Relaxed surfaces of KIr4O8 (I4/m)

Miller indices refer to the conventional cell with roughly a = 10.0 Å, c = 3.1 Å. A slab's termination, or an adsorbate's site, needn't be the most stable one. Unless it was free, the lattice is the bulk crystal's, which may come from another functional.

A (100) slab (24 Ir, 6 K and 48 O atoms), relaxed in PBEsol:
78
Lattice="6.3529 0 0 0 9.8825 0 0 0 30.3838" pbc="T T F"
O 1.588 6.687 8.102
O 4.765 6.788 8.115
K 4.765 0.117 8.23
O 0.002 4.61 8.995
O 3.174 4.61 8.995
Ir 1.588 3.47 9.207
Ir 4.765 3.488 9.228
Ir 0.005 6.538 9.233
Ir 3.171 6.538 9.233
O 3.182 2.209 9.331
O 6.347 2.209 9.331
O 0 8.457 9.822
O 3.176 8.457 9.821
O 1.588 6.523 10.582
O 4.765 6.501 10.576
Ir 1.588 8.484 11.083
Ir 4.765 8.455 11.095
O 1.588 0.549 11.18
O 4.765 0.537 11.158
O 1.588 3.017 11.228
O 4.765 3.008 11.244
Ir 0.003 1.731 11.285
Ir 3.174 1.731 11.285
O 0.005 8.328 12.271
O 3.171 8.328 12.27
K 0 5.062 12.656
K 3.177 5.063 12.655
O 0 1.563 13.228
O 3.176 1.563 13.228
O 1.587 6.925 14.165
O 4.765 6.925 14.162
Ir 0 8.227 14.206
Ir 3.176 8.227 14.206
Ir 1.588 1.466 14.413
Ir 4.765 1.466 14.411
O 1.588 9.407 14.368
O 4.764 9.407 14.366
O 1.587 3.487 14.669
O 4.766 3.487 14.669
O 3.177 1.454 15.715
O 6.352 1.455 15.715
Ir 0 3.476 15.973
Ir 3.177 3.475 15.971
O 0 5.417 16.018
O 3.176 5.416 16.016
Ir 1.589 6.597 16.178
Ir 4.764 6.597 16.177
O 3.177 7.898 16.219
O 6.352 7.899 16.221
O 1.589 3.378 17.156
O 4.764 3.378 17.156
K 1.588 9.761 17.729
K 4.765 9.761 17.728
O 1.594 6.496 18.113
O 4.76 6.496 18.113
O 0 1.934 19.14
Ir 1.591 3.21 19.099
Ir 4.762 3.21 19.099
O 3.177 1.924 19.156
O 0 4.405 19.226
O 3.177 4.393 19.204
Ir 3.177 6.34 19.301
Ir 0 6.369 19.289
O 0 8.323 19.808
O 3.177 8.301 19.801
O 1.589 6.367 20.562
O 4.765 6.367 20.562
O 1.582 2.733 21.053
O 4.771 2.733 21.053
Ir 0 1.453 21.156
Ir 3.177 1.471 21.176
Ir 1.593 8.286 21.15
Ir 4.76 8.286 21.15
O 1.591 0.332 21.389
O 4.762 0.332 21.389
K 0 4.824 22.154
O 0 8.035 22.268
O 3.177 8.137 22.282

A (100) slab (12 Ir, 3 K and 24 O atoms), relaxed in PBEsol with the first 15 atoms held:
39
Lattice="3.1765 0 0 0 9.8825 0 0 0 29.9088" pbc="T T F"
O 0 8.292 12.246
K 0 4.941 12.721
O 0 1.59 13.196
O 1.588 6.921 14.184
Ir 0 8.223 14.187
O 1.588 9.408 14.312
Ir 1.588 1.465 14.381
O 1.588 3.478 14.701
O 0 1.463 15.683
Ir 0 3.476 16.003
O 0 5.416 16.072
Ir 1.588 6.601 16.197
O 0 7.903 16.199
O 1.588 3.351 17.188
K 1.588 0 17.663
O 1.588 6.78 8.081
K 1.588 0.179 8.361
O 0 4.602 8.925
Ir 1.588 3.47 9.139
O 0 2.156 9.247
Ir 0 6.522 9.214
O 0 8.476 9.784
O 1.588 6.489 10.557
O 1.588 0.531 11.143
Ir 1.588 8.445 11.075
Ir 0 1.735 11.248
O 1.588 3.005 11.184
O 1.588 6.53 18.139
Ir 1.588 3.268 19.129
O 0 1.973 19.187
O 0 4.451 19.222
Ir 0 6.404 19.331
O 0 8.362 19.837
O 1.588 6.467 20.568
O 1.588 2.767 21.054
Ir 0 1.533 21.173
Ir 1.588 8.34 21.189
O 1.588 0.391 21.383
O 0 8.173 22.298

A (110) slab (16 Ir, 4 K and 32 O atoms), relaxed in PBEsol:
52
Lattice="6.3529 0 0 1.5882 6.988 0 0 0 29.536" pbc="T T F"
O 1.579 4.269 8.071
O 4.773 4.256 8.063
K 6.353 6.562 8.106
Ir 6.354 3.538 9.004
Ir 3.175 3.599 9.015
O 1.601 2.673 9.795
O 4.751 2.658 9.79
O 3.18 0.356 10.243
O 6.347 0.357 10.243
O 6.351 5.026 10.33
O 3.176 5.018 10.357
Ir 1.589 1.277 11.125
Ir 4.762 1.273 11.142
Ir 1.589 5.656 11.378
Ir 4.762 5.657 11.378
O 3.171 2.02 12.056
O 6.356 2.02 12.056
O 3.173 6.599 12.299
O 6.355 6.589 12.308
O 1.588 4.223 12.682
O 4.764 4.223 12.681
Ir 3.175 3.337 13.475
Ir 6.353 3.338 13.475
O 1.587 2.443 14.422
O 4.766 2.441 14.42
K 4.765 6.981 14.749
K 6.353 0.007 14.787
O 3.177 4.545 15.114
O 6.352 4.547 15.116
Ir 4.764 3.65 16.061
Ir 1.589 3.651 16.061
O 3.176 2.765 16.854
O 6.353 2.765 16.855
O 1.592 0.389 17.237
O 4.763 0.399 17.228
O 1.594 4.968 17.48
O 4.762 4.968 17.48
Ir 3.176 1.332 18.158
Ir 6.355 1.331 18.158
Ir 3.176 5.711 18.411
Ir 6.355 5.715 18.394
O 1.589 1.97 19.179
O 4.766 1.962 19.206
O 1.585 6.632 19.293
O 4.771 6.631 19.293
O 3.164 4.315 19.741
O 6.367 4.33 19.746
Ir 1.59 3.389 20.521
Ir 4.764 3.45 20.532
K 4.764 0.426 21.43
O 3.186 2.719 21.465
O 6.345 2.732 21.473

A (130) slab (16 Ir, 4 K and 32 O atoms), relaxed in PBEsol:
52
Lattice="3.1765 0 0 1.5882 15.6256 0 0 0 28.1653" pbc="T T F"
O 3.176 0.055 7.562
Ir 1.588 0.234 8.673
O 1.588 2.216 8.676
O 3.176 6.904 8.811
O 3.176 13.941 9.027
Ir 1.588 5.757 9.174
O 3.176 4.581 9.36
Ir 1.588 12.898 9.542
K 1.588 9.074 9.724
Ir 3.176 2.68 9.828
O 3.176 0.649 9.968
O 3.176 11.673 10.027
O 1.588 2.939 11.006
O 1.588 6.517 10.977
O 1.588 13.169 11.554
O 3.176 8.602 11.905
Ir 3.176 11.992 12.043
Ir 3.176 6.585 12.185
K 1.588 0.046 12.338
O 1.588 10.847 12.381
O 3.176 4.69 12.575
Ir 1.588 3.538 12.859
Ir 1.588 9.038 13.11
O 3.176 2.312 13.303
O 1.588 7.023 13.437
O 3.176 12.544 13.911
O 3.176 9.332 14.254
O 1.588 14.853 14.728
O 1.588 3.938 14.862
Ir 1.588 12.838 15.056
Ir 3.176 2.712 15.307
O 1.588 1.561 15.591
K 3.176 6.204 15.827
O 1.588 11.029 15.785
Ir 3.176 15.291 15.981
Ir 3.176 9.883 16.122
O 3.176 13.274 16.26
O 1.588 8.707 16.611
O 3.176 3.311 17.159
O 1.588 15.359 17.189
O 3.176 10.202 18.138
O 1.588 5.602 18.197
Ir 1.588 3.571 18.338
K 1.588 12.802 18.442
Ir 1.588 8.978 18.623
O 1.588 1.67 18.805
Ir 3.176 0.494 18.991
O 3.176 7.935 19.138
O 3.176 14.972 19.354
O 3.176 4.034 19.489
Ir 3.176 6.016 19.492
O 1.588 6.195 20.603
